Relaxed point defects in La2HfTe4Se (Pnma)

Each is one defect in a periodic cell, named by the atoms that it adds and removes. Nearby atoms may have rearranged, and its site needn't be the most stable one. Unless it was free, the lattice is the bulk crystal's, which may come from another functional.

One interstitial La atom (Hf8La17Se8Te32, charge +2, atomic moments summing to 0.6 μB), loosely relaxed in r2SCAN+rVV10:
65
Lattice="0 9.0623 -8.2117 0 9.0623 8.2117 12.6126 0 0" pbc="T T T"
La 2.305 9.012 -7.786
Te 5.46 9.359 -6.753
Te 11.136 8.643 -5.819
Se 2.645 6.754 -5.454
Te 2.554 11.325 -5.317
La 12.022 11.326 -5.004
Hf 0.094 6.58 -4.829
Te 6.19 6.682 -4.623
La 8.284 9.06 -4.626
La 4.138 8.93 -3.669
Te 6.236 11.323 -3.682
La 4.145 13.72 -3.666
La 4.071 4.469 -3.612
Te 10.199 6.78 -3.021
Se 9.926 11.323 -2.895
Te 0.863 8.663 -2.805
Te 0.87 13.983 -2.806
Te 0.893 4.794 -2.606
Hf 1.391 11.323 -2.516
Te 7.088 8.719 -1.582
Te 7.09 13.93 -1.579
Te 7.184 4.864 -1.52
Se 3.69 2.265 -1.287
Se 3.658 11.328 -1.294
Te 3.917 6.799 -1.192
Te 3.92 15.853 -1.194
Hf 6.269 2.263 -0.676
La 10.313 9.089 -0.653
Hf 6.323 11.324 -0.695
La 10.318 13.557 -0.655
La 10.347 4.583 -0.647
Te 0.04 2.265 -0.171
Te 0.014 11.326 -0.142
Te 0.025 6.927 0.29
Te 0.028 15.724 0.289
La 2.303 4.582 0.433
La 2.286 9.068 0.536
La 2.288 13.586 0.538
Hf 6.329 6.845 0.587
Hf 6.329 15.807 0.589
Te 8.652 11.322 1.048
Te 8.719 2.265 1.134
Se 8.838 7.058 1.168
Se 8.839 15.59 1.169
Te 5.367 9.444 1.413
Te 5.369 13.205 1.417
Te 5.458 4.233 1.456
Te 11.131 4.946 2.392
Te 11.605 9.451 2.63
Te 11.6 13.2 2.63
Se 2.647 6.837 2.758
Te 2.312 11.325 3.007
Hf 0.094 7.006 3.385
La 8.283 4.527 3.588
Te 6.192 6.912 3.585
La 8.5 9.077 3.557
La 8.489 13.569 3.551
Te 6.367 11.323 4.527
La 4.071 9.121 4.597
Hf 12.488 11.327 4.776
Te 10.199 6.809 5.193
Se 9.957 11.323 5.436
Te 0.893 8.797 5.605
Te 7.189 8.724 6.699
La 10.349 9.003 7.569

One interstitial Hf atom (Hf9La16Se8Te32, charge +4), loosely relaxed in r2SCAN+rVV10:
65
Lattice="0 9.0623 -8.2117 0 9.0623 8.2117 12.6126 0 0" pbc="T T T"
La 2.186 8.993 -7.691
Te 5.384 9.387 -6.745
Te 11.703 9.382 -5.612
Se 2.608 6.779 -5.405
Te 2.389 11.337 -5.247
Hf 0.022 6.783 -4.787
La 8.535 9.021 -4.681
Te 6.202 6.781 -4.512
La 4.014 4.496 -3.67
La 4.015 9.069 -3.668
Te 6.366 11.286 -3.696
Hf 12.559 11.331 -3.485
La 4.119 13.52 -3.462
Te 10.242 6.779 -3.011
Se 9.982 11.306 -2.836
Te 0.918 13.927 -2.669
Te 0.878 4.835 -2.644
Te 0.882 8.731 -2.642
Te 7.311 4.784 -1.523
Te 7.313 8.776 -1.528
Te 7.15 13.93 -1.497
Se 3.66 2.288 -1.299
Se 3.661 11.271 -1.302
Te 3.925 6.786 -1.1
Te 3.939 15.845 -1.125
Hf 6.23 2.198 -0.686
Hf 6.232 11.366 -0.693
La 10.471 4.482 -0.581
La 10.474 9.08 -0.585
Te 0.02 2.143 -0.491
Te 0.021 11.424 -0.495
La 10.315 13.585 -0.472
La 2.044 4.337 0.438
Hf 7.019 6.782 0.38
Te 12.608 6.776 0.443
Te 12.499 15.84 0.413
La 2.035 9.221 0.451
La 2.191 13.627 0.513
Hf 6.326 15.847 0.676
Te 8.631 2.28 1.101
Te 8.631 11.28 1.097
Se 8.904 15.842 1.28
Te 5.39 4.208 1.448
Se 9.249 6.783 1.434
Te 5.397 9.365 1.439
Te 5.389 13.241 1.463
Hf 4.443 6.79 1.61
Te 11.72 4.15 2.581
Te 11.722 9.403 2.585
Te 11.699 13.248 2.605
Se 2.461 6.828 3.023
Te 2.385 11.289 2.965
Hf 12.437 6.775 3.486
La 8.533 13.601 3.53
La 8.613 4.417 3.65
Te 6.331 6.787 3.705
La 8.615 9.15 3.653
Te 6.363 11.34 4.518
Hf 12.556 11.295 4.727
La 4.109 9.11 4.751
Te 10.173 6.78 5.26
Se 9.98 11.323 5.379
Te 0.9 8.7 5.557
Te 7.144 8.7 6.714
La 10.315 9.036 7.738

One interstitial Hf atom (Hf9La16Se8Te32, charge +3, atomic moments summing to 0.8 μB), loosely relaxed in r2SCAN+rVV10:
65
Lattice="0 9.0623 -8.2117 0 9.0623 8.2117 12.6126 0 0" pbc="T T T"
La 2.19 9.006 -7.696
Te 5.379 9.386 -6.746
Te 11.702 9.383 -5.61
Se 2.608 6.781 -5.401
Te 2.366 11.33 -5.246
Hf 0.025 6.782 -4.788
La 8.537 9.028 -4.679
Te 6.209 6.782 -4.529
La 4.029 4.498 -3.659
La 4.032 9.065 -3.658
Te 6.364 11.304 -3.697
Hf 12.547 11.329 -3.476
La 4.097 13.514 -3.48
Te 10.25 6.782 -3.007
Se 9.975 11.326 -2.831
Te 0.911 13.922 -2.657
Te 0.877 4.833 -2.641
Te 0.879 8.731 -2.641
Te 7.32 4.761 -1.577
Te 7.319 8.804 -1.578
Te 7.174 13.924 -1.487
Se 3.668 2.286 -1.298
Se 3.67 11.279 -1.298
Te 3.908 6.781 -1.092
Te 3.931 15.843 -1.119
Hf 6.245 2.207 -0.694
Hf 6.248 11.361 -0.697
La 10.45 4.491 -0.573
La 10.448 9.072 -0.575
Te 0.022 2.165 -0.487
Te 0.018 11.401 -0.484
La 10.331 13.587 -0.481
Hf 6.975 6.782 0.327
La 2.053 4.367 0.443
La 2.051 9.196 0.444
Te 12.511 15.844 0.421
Te 12.579 6.781 0.453
La 2.188 13.619 0.515
Hf 6.33 15.847 0.675
Te 8.647 2.272 1.099
Te 8.649 11.292 1.098
Se 8.908 15.845 1.281
Se 9.213 6.782 1.443
Te 5.432 4.189 1.463
Te 5.434 9.377 1.459
Te 5.377 13.245 1.461
Hf 4.504 6.784 1.641
Te 11.717 4.153 2.584
Te 11.718 9.408 2.584
Te 11.698 13.245 2.604
Se 2.434 6.794 2.963
Te 2.367 11.294 2.966
Hf 12.441 6.781 3.488
La 8.536 13.597 3.532
La 8.594 4.45 3.626
La 8.592 9.116 3.625
Te 6.3 6.782 3.793
Te 6.364 11.324 4.518
La 4.095 9.11 4.735
Hf 12.547 11.297 4.734
Te 10.169 6.782 5.28
Se 9.974 11.301 5.381
Te 0.907 8.706 5.559
Te 7.171 8.707 6.728
La 10.331 9.043 7.729

Se in place of one La atom (Hf8La15Se9Te32, charge +1), loosely relaxed in r2SCAN+rVV10:
64
Lattice="0 9.0623 -8.2117 0 9.0623 8.2117 12.6126 0 0" pbc="T T T"
Te 5.007 9.365 -6.957
Te 11.674 9.356 -5.572
Se 2.638 6.657 -5.338
Te 2.281 11.38 -5.249
Hf 0.09 6.813 -4.743
Te 6.283 6.982 -4.585
La 8.658 9.103 -4.479
La 3.879 9.069 -3.74
Te 6.287 11.242 -3.733
La 4.022 13.548 -3.676
La 4.158 4.625 -3.588
Hf 12.533 11.32 -3.458
Te 10.276 6.759 -2.954
Se 9.954 11.371 -2.769
Te 0.911 4.889 -2.582
Te 0.864 8.75 -2.59
Te 0.864 13.906 -2.631
Te 7.238 4.919 -1.487
Te 7.1 13.905 -1.483
Se 3.746 2.655 -1.382
Te 7.295 8.749 -1.437
Se 3.625 11.317 -1.279
Te 3.975 6.891 -1.133
Te 4.053 15.584 -1.024
Hf 6.252 2.335 -0.679
Hf 6.177 11.287 -0.666
La 10.392 4.468 -0.487
La 10.381 9.046 -0.467
La 10.375 13.603 -0.505
Te 0.03 11.326 -0.356
Te 0.11 2.249 -0.341
Te 12.593 15.836 0.314
Te 12.549 6.78 0.447
La 2.279 4.551 0.499
La 2.246 9.057 0.558
Hf 6.389 6.85 0.662
La 2.155 13.536 0.675
Hf 6.445 15.891 0.704
Te 8.592 2.187 1.143
Te 8.674 11.349 1.134
Se 8.95 6.801 1.341
Se 8.988 15.859 1.303
Te 5.471 4.241 1.483
Te 5.407 9.424 1.499
Te 5.453 13.271 1.507
Te 11.587 4.167 2.66
Te 11.79 9.391 2.731
Te 11.735 13.309 2.659
Se 2.597 6.814 2.872
Te 2.411 11.299 3.088
Hf 0.007 6.719 3.425
La 8.42 4.527 3.574
La 8.512 9.065 3.594
La 8.518 13.634 3.591
Te 6.179 6.842 3.676
Te 6.421 11.343 4.551
La 4.098 9.133 4.817
Hf 12.586 11.383 4.866
Te 10.171 6.783 5.217
Se 9.996 11.34 5.385
Te 0.776 8.692 5.562
Te 7.178 8.755 6.767
Se 2.935 8.818 7.645
La 10.461 9.066 7.719

Se in place of one La atom (Hf8La15Se9Te32, charge -1), loosely relaxed in r2SCAN+rVV10:
64
Lattice="0 9.0623 -8.2117 0 9.0623 8.2117 12.6126 0 0" pbc="T T T"
Te 5.14 9.349 -6.9
Te 11.62 9.383 -5.547
Se 2.634 6.648 -5.365
Te 2.263 11.343 -5.282
Hf 0.083 6.812 -4.779
Te 6.266 6.89 -4.531
La 8.584 9.083 -4.533
La 3.899 9.053 -3.793
Te 6.293 11.257 -3.693
La 3.991 13.521 -3.704
La 4.112 4.591 -3.618
Hf 12.528 11.316 -3.454
Te 10.282 6.782 -2.962
Se 9.949 11.373 -2.757
Te 0.873 4.902 -2.581
Te 0.878 8.736 -2.616
Te 0.882 13.904 -2.596
Te 7.299 4.881 -1.457
Te 7.131 13.926 -1.478
Se 3.774 2.649 -1.391
Te 7.3 8.746 -1.439
Se 3.639 11.295 -1.291
Te 3.987 6.865 -1.151
Te 4.076 15.586 -1.091
Hf 6.264 2.289 -0.67
Hf 6.194 11.3 -0.667
La 10.452 4.461 -0.503
La 10.382 9.033 -0.473
La 10.395 13.594 -0.455
Te 0.165 2.217 -0.401
Te 0.041 11.292 -0.411
La 2.289 4.529 0.47
Te 12.558 6.783 0.472
La 2.261 9.056 0.522
Te 12.551 15.845 0.458
La 2.139 13.564 0.626
Hf 6.391 6.823 0.659
Hf 6.418 15.898 0.727
Te 8.634 2.227 1.145
Te 8.67 11.331 1.156
Se 8.955 6.809 1.348
Se 8.958 15.856 1.328
Te 5.463 4.213 1.49
Te 5.409 9.411 1.492
Te 5.425 13.268 1.5
Te 11.593 4.161 2.643
Te 11.709 13.259 2.682
Se 2.617 6.797 2.836
Te 11.787 9.356 2.766
Te 2.37 11.308 3.042
Hf 0.042 6.675 3.429
La 8.441 4.519 3.598
La 8.528 9.035 3.622
La 8.53 13.628 3.615
Te 6.181 6.825 3.661
Te 6.422 11.334 4.548
La 4.097 9.139 4.759
Hf 12.555 11.392 4.862
Te 10.226 6.754 5.243
Se 9.991 11.307 5.423
Te 0.785 8.698 5.525
Te 7.209 8.729 6.747
Se 2.769 8.74 7.469
La 10.467 9.064 7.76

Se in place of one La atom (Hf8La15Se9Te32, charge -3), loosely relaxed in r2SCAN+rVV10:
64
Lattice="0 9.0623 -8.2117 0 9.0623 8.2117 12.6126 0 0" pbc="T T T"
Te 5.629 9.397 -6.746
Se 2.16 8.937 -6.148
Te 11.408 9.446 -5.55
Se 2.71 6.269 -5.315
Te 2.126 11.436 -5.258
Hf 0.212 6.978 -4.891
La 8.38 9.068 -4.678
Te 6.204 6.744 -4.563
La 3.911 8.967 -3.89
Te 6.26 11.292 -3.665
La 4.168 4.388 -3.531
Hf 12.384 11.368 -3.463
La 4.136 13.642 -3.518
Te 10.311 6.826 -3.067
Se 9.87 11.412 -2.76
Te 0.957 13.908 -2.725
Te 0.864 4.902 -2.648
Te 0.857 8.808 -2.639
Te 7.248 4.867 -1.51
Te 7.29 8.727 -1.482
Te 7.199 13.909 -1.516
Se 3.748 2.316 -1.305
Se 3.656 11.344 -1.31
Te 3.98 6.842 -1.205
Te 3.94 15.888 -1.123
Hf 6.298 2.249 -0.703
Hf 6.233 11.31 -0.685
La 10.475 4.525 -0.596
Te 0.138 2.285 -0.461
La 10.401 9.062 -0.539
Te 0.031 11.369 -0.47
La 10.374 13.644 -0.443
La 2.288 4.531 0.369
Te 12.593 6.807 0.424
Te 12.601 15.897 0.369
La 2.255 9.093 0.451
La 2.25 13.631 0.464
Hf 6.383 6.808 0.629
Hf 6.366 15.85 0.629
Te 8.698 2.334 1.062
Te 8.67 11.317 1.118
Se 8.942 6.798 1.29
Se 8.936 15.806 1.291
Te 5.374 9.386 1.439
Te 5.428 4.203 1.473
Te 5.441 13.228 1.454
Te 11.578 4.278 2.621
Te 11.684 9.42 2.569
Te 11.73 13.352 2.628
Se 2.647 6.817 2.767
Te 2.356 11.289 2.958
Hf 0.073 6.854 3.403
La 8.465 4.53 3.57
Te 6.234 6.847 3.636
La 8.589 9.03 3.6
La 8.565 13.612 3.57
Te 6.44 11.256 4.512
La 4.021 9.065 4.685
Hf 12.557 11.355 4.752
Te 10.273 6.784 5.218
Se 9.991 11.317 5.364
Te 0.877 8.741 5.543
Te 7.308 8.717 6.72
La 10.524 9.103 7.703

Se in place of one La atom (Hf8La15Se9Te32, charge -5), loosely relaxed in r2SCAN+rVV10:
64
Lattice="0 9.0623 -8.2117 0 9.0623 8.2117 12.6126 0 0" pbc="T T T"
Se 2.584 9.798 -7.162
Te 5.883 9.419 -6.866
Te 11.574 9.435 -5.516
Se 2.575 6.404 -5.312
Hf 0.036 6.821 -4.781
Te 2.199 11.892 -4.756
La 3.633 9.135 -4.691
La 8.447 9.103 -4.656
Te 6.156 6.876 -4.592
La 4.153 4.495 -3.597
Te 6.145 11.224 -3.634
Hf 12.402 11.351 -3.381
La 4.108 13.739 -3.288
Te 10.24 6.794 -3.029
Te 0.939 8.759 -2.673
Se 9.849 11.321 -2.722
Te 0.841 4.816 -2.597
Te 0.649 14.016 -2.429
Te 7.303 4.883 -1.565
Se 3.885 2.348 -1.502
Te 7.317 8.703 -1.454
Te 7.226 13.875 -1.511
Te 3.935 6.66 -1.082
Se 3.639 11.462 -1.127
Te 3.911 15.952 -0.993
Hf 6.417 2.262 -0.809
Hf 6.217 11.277 -0.673
La 10.494 4.548 -0.569
Te 12.577 2.243 -0.469
La 10.434 8.99 -0.497
La 10.485 13.643 -0.495
Te 0.073 11.272 -0.419
La 2.323 9.006 0.439
La 2.418 3.955 0.498
Te 0.096 6.683 0.499
La 2.199 13.652 0.539
Te 12.61 15.958 0.53
Hf 6.359 6.756 0.6
Hf 6.429 15.844 0.596
Te 8.773 2.306 1.031
Te 8.688 11.308 1.081
Se 8.936 6.757 1.3
Se 8.989 15.8 1.278
Te 5.408 9.355 1.449
Te 5.566 4.106 1.464
Te 5.516 13.259 1.492
Te 11.654 9.357 2.588
Te 11.658 13.269 2.632
Te 11.492 4.244 2.709
Se 2.638 6.863 2.968
Te 2.335 11.284 2.98
Hf 0.05 6.815 3.469
La 8.542 9.016 3.536
La 8.477 13.626 3.504
La 8.385 4.46 3.578
Te 6.197 6.804 3.618
Te 6.425 11.266 4.431
La 4.003 9.061 4.701
Hf 12.488 11.314 4.769
Te 10.189 6.789 5.194
Se 9.921 11.308 5.34
Te 0.803 8.734 5.6
Te 7.32 8.687 6.617
La 10.484 9.026 7.692

Se in place of one La atom (Hf8La15Se9Te32, charge -2, atomic moments summing to 0.6 μB), relaxed in r2SCAN+rVV10:
64
Lattice="0 9.0623 -8.2117 0 9.0623 8.2117 12.6126 0 0" pbc="T T T"
Te 5.647 9.405 -6.741
Se 2.189 8.914 -6.115
Te 11.414 9.451 -5.565
Se 2.691 6.244 -5.318
Te 2.128 11.427 -5.253
Hf 0.228 7.016 -4.882
La 8.383 9.07 -4.683
Te 6.201 6.755 -4.574
La 3.931 8.993 -3.833
Te 6.267 11.296 -3.664
La 4.181 4.4 -3.52
Hf 12.385 11.355 -3.467
La 4.141 13.641 -3.519
Te 10.31 6.83 -3.076
Se 9.867 11.396 -2.774
Te 0.953 13.893 -2.734
Te 0.864 4.909 -2.643
Te 0.854 8.808 -2.616
Te 7.246 4.872 -1.515
Te 7.284 8.732 -1.483
Te 7.189 13.915 -1.517
Se 3.742 2.318 -1.3
Se 3.656 11.315 -1.311
Te 3.967 6.839 -1.184
Te 3.916 15.886 -1.1
Hf 6.291 2.26 -0.7
Hf 6.235 11.308 -0.681
La 10.459 4.531 -0.601
La 10.399 9.057 -0.555
Te 0.027 11.376 -0.458
La 10.352 13.636 -0.49
Te 0.115 2.268 -0.441
Te 0.011 15.887 0.291
La 2.286 4.517 0.378
Te 12.586 6.792 0.428
La 2.243 9.078 0.489
La 2.272 13.592 0.464
Hf 6.383 6.812 0.626
Hf 6.363 15.855 0.626
Te 8.696 2.332 1.054
Te 8.684 11.323 1.112
Se 8.949 6.804 1.279
Se 8.944 15.818 1.265
Te 5.423 4.208 1.472
Te 5.386 9.391 1.453
Te 5.45 13.222 1.456
Te 11.562 4.258 2.619
Te 11.739 9.416 2.597
Te 11.75 13.421 2.593
Se 2.641 6.825 2.799
Te 2.374 11.273 3.005
Hf 0.063 6.809 3.404
La 8.453 4.529 3.559
Te 6.236 6.843 3.632
La 8.581 9.034 3.573
La 8.555 13.631 3.554
Te 6.455 11.271 4.51
La 4.073 9.062 4.713
Hf 12.57 11.381 4.763
Te 10.253 6.791 5.2
Se 9.998 11.334 5.321
Te 0.846 8.725 5.552
Te 7.273 8.722 6.705
La 10.478 9.109 7.701

Se in place of one Hf atom (Hf7La16Se9Te32, charge -2), loosely relaxed in r2SCAN+rVV10:
64
Lattice="0 9.0623 -8.2117 0 9.0623 8.2117 12.6126 0 0" pbc="T T T"
La 2.181 9.045 -7.709
Te 5.354 9.387 -6.761
Te 11.65 9.351 -5.61
Se 2.632 6.748 -5.455
Te 2.405 11.328 -5.358
Hf 0.042 6.81 -4.816
Te 6.248 6.819 -4.54
La 8.613 9.113 -4.548
Te 6.341 11.329 -3.703
La 4.07 4.521 -3.627
La 4.085 9.079 -3.637
La 4.082 13.575 -3.636
Te 10.277 6.794 -2.978
Se 0.736 11.328 -2.986
Te 0.927 4.848 -2.663
Te 1.038 8.605 -2.651
Te 1.035 14.053 -2.651
Se 9.762 11.329 -2.639
Te 7.239 4.855 -1.457
Te 7.191 8.691 -1.467
Te 7.193 13.967 -1.469
Se 3.662 2.264 -1.338
Se 3.76 11.327 -1.264
Te 3.996 6.762 -1.138
Te 3.997 15.895 -1.141
Hf 6.224 2.267 -0.661
Hf 6.341 11.329 -0.691
Te 0.038 2.268 -0.462
La 10.311 9.129 -0.536
La 10.312 13.528 -0.535
La 10.387 4.562 -0.445
Te 0.07 11.327 -0.363
Te 12.551 6.868 0.41
La 2.288 9.038 0.444
La 2.288 13.618 0.442
Te 12.554 15.788 0.407
La 2.178 4.55 0.503
Hf 6.38 6.786 0.68
Hf 6.382 15.869 0.679
Te 8.64 2.266 1.139
Te 8.649 11.328 1.2
Se 8.933 6.847 1.315
Se 8.935 15.811 1.314
Te 5.35 4.206 1.45
Te 5.431 9.394 1.479
Te 5.429 13.263 1.477
Te 11.651 4.241 2.601
Te 11.652 9.395 2.635
Te 11.651 13.262 2.633
Se 2.634 6.845 2.757
Te 2.345 11.329 2.955
Hf 0.043 6.784 3.396
La 8.516 9.042 3.627
La 8.518 13.614 3.626
La 8.615 4.481 3.665
Te 6.245 6.77 3.672
La 4.071 9.073 4.585
Te 6.367 11.329 4.563
Hf 12.52 11.328 4.763
Te 10.279 6.799 5.233
Se 9.961 11.33 5.426
Te 0.928 8.747 5.549
Te 7.236 8.741 6.753
La 10.388 9.034 7.765

Te in place of one La atom (Hf8La15Se8Te33, charge +1), loosely relaxed in r2SCAN+rVV10:
64
Lattice="0 9.0623 -8.2117 0 9.0623 8.2117 12.6126 0 0" pbc="T T T"
Te 5.301 9.384 -6.795
Te 11.611 9.405 -5.533
Se 2.657 6.623 -5.305
Te 2.296 11.349 -5.251
Hf 0.108 6.876 -4.676
La 8.513 9.09 -4.574
Te 6.265 6.845 -4.538
La 3.983 9.062 -3.736
Te 6.317 11.314 -3.669
La 4.008 13.553 -3.65
La 4.138 4.545 -3.555
Hf 12.543 11.335 -3.458
Te 10.255 6.799 -2.97
Se 9.946 11.379 -2.789
Te 0.908 8.775 -2.582
Te 0.863 13.935 -2.597
Te 0.885 4.918 -2.547
Te 7.221 4.867 -1.473
Te 7.25 8.755 -1.452
Te 7.108 13.966 -1.486
Se 3.704 2.34 -1.378
Se 3.651 11.326 -1.282
Te 3.958 6.844 -1.131
Te 4.024 15.838 -1.128
Hf 6.242 2.263 -0.666
Hf 6.212 11.332 -0.659
La 10.346 13.56 -0.582
La 10.383 4.518 -0.51
La 10.375 9.047 -0.535
Te 0.151 2.216 -0.436
Te 0.042 11.34 -0.411
Te 2.087 17.824 -0.127
La 2.286 4.524 0.499
Te 12.538 6.787 0.463
La 2.224 9.062 0.523
La 2.291 13.549 0.58
Te 0.034 15.884 0.553
Hf 6.367 6.817 0.653
Hf 6.437 15.92 0.703
Te 8.642 2.268 1.118
Te 8.698 11.328 1.128
Se 8.945 6.813 1.309
Se 9.003 15.858 1.293
Te 5.422 4.208 1.48
Te 5.393 9.409 1.481
Te 5.459 13.296 1.499
Te 11.623 4.153 2.605
Te 11.707 13.408 2.573
Te 11.854 9.389 2.747
Se 2.611 6.794 2.833
Te 2.378 11.36 3.02
Hf 0.036 6.666 3.413
La 8.461 4.534 3.583
La 8.533 9.044 3.585
La 8.518 13.633 3.586
Te 6.211 6.813 3.656
Te 6.432 11.324 4.54
La 4.133 9.127 4.586
Hf 12.564 11.473 4.811
Te 10.231 6.79 5.217
Te 0.786 8.798 5.423
Se 10.011 11.376 5.369
Te 7.261 8.748 6.736
La 10.366 9.096 7.743

Te in place of one La atom (Hf8La15Se8Te33, charge -1), relaxed in r2SCAN+rVV10:
64
Lattice="0 9.0623 -8.2117 0 9.0623 8.2117 12.6126 0 0" pbc="T T T"
Te 5.135 9.373 -6.875
Te 11.646 9.385 -5.556
Se 2.631 6.667 -5.356
Te 2.274 11.353 -5.278
Hf 0.082 6.802 -4.772
Te 6.273 6.92 -4.543
La 8.631 9.09 -4.495
La 3.908 9.072 -3.744
Te 6.306 11.264 -3.699
La 3.992 13.531 -3.698
La 4.107 4.61 -3.638
Hf 12.536 11.328 -3.459
Te 10.293 6.781 -2.95
Se 9.957 11.381 -2.765
Te 0.869 4.876 -2.595
Te 0.881 8.744 -2.618
Te 0.881 13.925 -2.614
Te 7.32 4.906 -1.456
Te 7.16 13.92 -1.478
Se 3.807 2.724 -1.382
Te 7.305 8.754 -1.432
Se 3.647 11.308 -1.29
Te 3.985 6.872 -1.148
Te 4.077 15.598 -1.113
Hf 6.295 2.331 -0.673
Hf 6.206 11.308 -0.668
La 10.458 4.466 -0.503
La 10.385 13.585 -0.465
Te 0.184 2.215 -0.423
La 10.394 9.056 -0.448
Te 0.058 11.311 -0.43
La 2.277 4.562 0.487
Te 12.557 6.793 0.456
La 2.256 9.063 0.525
Te 12.51 15.822 0.479
La 2.142 13.584 0.604
Hf 6.389 6.839 0.665
Hf 6.424 15.88 0.721
Te 8.638 2.22 1.155
Te 8.655 11.341 1.154
Se 8.955 15.867 1.328
Se 8.949 6.805 1.35
Te 5.472 4.234 1.492
Te 5.404 9.42 1.494
Te 5.424 13.272 1.5
Te 11.603 4.178 2.634
Te 11.705 9.375 2.691
Te 11.693 13.254 2.675
Se 2.601 6.824 2.841
Te 2.36 11.308 3.033
Hf 0.013 6.723 3.412
La 8.438 4.544 3.594
La 8.508 9.045 3.617
La 8.533 13.633 3.619
Te 6.16 6.837 3.669
Te 6.412 11.348 4.555
La 4.07 9.152 4.797
Hf 12.538 11.357 4.824
Te 10.208 6.767 5.237
Se 9.981 11.312 5.44
Te 0.747 8.678 5.531
Te 7.204 8.752 6.763
La 10.469 9.062 7.744
Te 2.717 8.875 7.778

Te in place of one La atom (Hf8La15Se8Te33, charge -3), relaxed in r2SCAN+rVV10:
64
Lattice="0 9.0623 -8.2117 0 9.0623 8.2117 12.6126 0 0" pbc="T T T"
Te 5.703 9.437 -6.723
Te 2.268 8.759 -6.227
Te 11.429 9.444 -5.553
Se 2.606 6.145 -5.352
Te 2.223 11.508 -5.239
Hf 0.137 6.921 -4.875
La 8.399 9.077 -4.69
Te 6.152 6.766 -4.583
La 4.034 9.115 -3.702
Te 6.334 11.37 -3.663
La 4.104 13.659 -3.555
La 4.161 4.392 -3.525
Hf 12.435 11.358 -3.475
Te 10.282 6.833 -3.054
Se 9.905 11.407 -2.775
Te 0.899 8.789 -2.664
Te 0.914 13.927 -2.69
Te 0.843 4.879 -2.641
Te 7.246 4.881 -1.519
Te 7.241 8.747 -1.504
Te 7.22 13.938 -1.502
Se 3.753 2.325 -1.3
Se 3.677 11.313 -1.331
Te 3.965 6.83 -1.188
Te 3.94 15.883 -1.134
Hf 6.308 2.267 -0.703
Hf 6.254 11.343 -0.682
La 10.485 4.517 -0.604
Te 0.142 2.267 -0.456
La 10.382 9.07 -0.547
Te 0.043 11.336 -0.478
La 10.373 13.618 -0.462
La 2.264 4.526 0.399
Te 12.579 6.819 0.411
La 2.234 13.596 0.408
Te 12.55 15.839 0.379
La 2.243 9.073 0.472
Hf 6.374 6.817 0.628
Hf 6.364 15.868 0.629
Te 8.716 2.356 1.066
Te 8.658 11.314 1.112
Se 8.938 6.818 1.269
Se 8.925 15.806 1.299
Te 5.376 9.398 1.444
Te 5.436 13.234 1.449
Te 5.429 4.218 1.462
Te 11.614 4.274 2.607
Te 11.672 9.416 2.572
Te 11.666 13.309 2.639
Se 2.635 6.823 2.773
Te 2.348 11.285 2.957
Hf 0.059 6.856 3.404
La 8.501 4.568 3.579
Te 6.229 6.849 3.636
La 8.572 9.039 3.592
La 8.532 13.624 3.565
Te 6.427 11.266 4.506
La 4.017 9.072 4.691
Hf 12.545 11.336 4.755
Te 10.267 6.801 5.213
Se 9.981 11.304 5.377
Te 0.867 8.73 5.556
Te 7.3 8.727 6.716
La 10.52 9.098 7.706

Te in place of one La atom (Hf8La15Se8Te33, charge -2, atomic moments summing to 0.6 μB), loosely relaxed in r2SCAN+rVV10:
64
Lattice="0 9.0623 -8.2117 0 9.0623 8.2117 12.6126 0 0" pbc="T T T"
Te 5.686 9.43 -6.756
Te 2.336 8.808 -6.257
Te 11.492 9.442 -5.568
Se 2.609 6.149 -5.35
Te 2.235 11.518 -5.214
Hf 0.148 6.915 -4.874
La 8.411 9.07 -4.687
Te 6.138 6.784 -4.596
Te 6.331 11.362 -3.666
La 4.032 9.12 -3.645
La 4.163 4.396 -3.522
Hf 12.442 11.361 -3.471
La 4.122 13.673 -3.537
Te 10.281 6.831 -3.062
Se 9.904 11.385 -2.795
Te 0.903 8.782 -2.669
Te 0.917 13.928 -2.694
Te 0.845 4.874 -2.637
Te 7.248 4.895 -1.525
Te 7.236 8.745 -1.504
Te 7.215 13.928 -1.512
Se 3.736 2.323 -1.299
Se 3.678 11.323 -1.313
Te 3.956 6.822 -1.172
Te 3.927 15.883 -1.105
Hf 6.286 2.292 -0.716
Hf 6.258 11.333 -0.674
La 10.465 4.517 -0.597
La 10.379 9.065 -0.557
Te 0.036 11.335 -0.481
La 10.371 13.611 -0.485
Te 0.122 2.261 -0.424
La 2.262 4.524 0.405
Te 12.574 6.808 0.411
La 2.24 13.574 0.418
Te 12.565 15.849 0.368
La 2.233 9.066 0.489
Hf 6.374 6.823 0.627
Hf 6.373 15.847 0.621
Te 8.688 2.327 1.066
Te 8.672 11.313 1.106
Se 8.941 6.819 1.262
Se 8.938 15.827 1.288
Te 5.435 4.227 1.462
Te 5.376 9.397 1.451
Te 5.441 13.227 1.456
Te 11.605 4.265 2.61
Te 11.695 9.414 2.574
Te 11.652 13.326 2.624
Se 2.632 6.828 2.789
Te 2.353 11.276 2.977
Hf 0.055 6.84 3.407
La 8.491 4.56 3.553
Te 6.238 6.851 3.639
La 8.574 9.044 3.577
La 8.516 13.628 3.555
Te 6.431 11.27 4.505
La 4.035 9.069 4.7
Hf 12.545 11.345 4.757
Te 10.252 6.799 5.205
Se 9.978 11.308 5.363
Te 0.852 8.733 5.561
Te 7.271 8.742 6.727
La 10.5 9.096 7.688
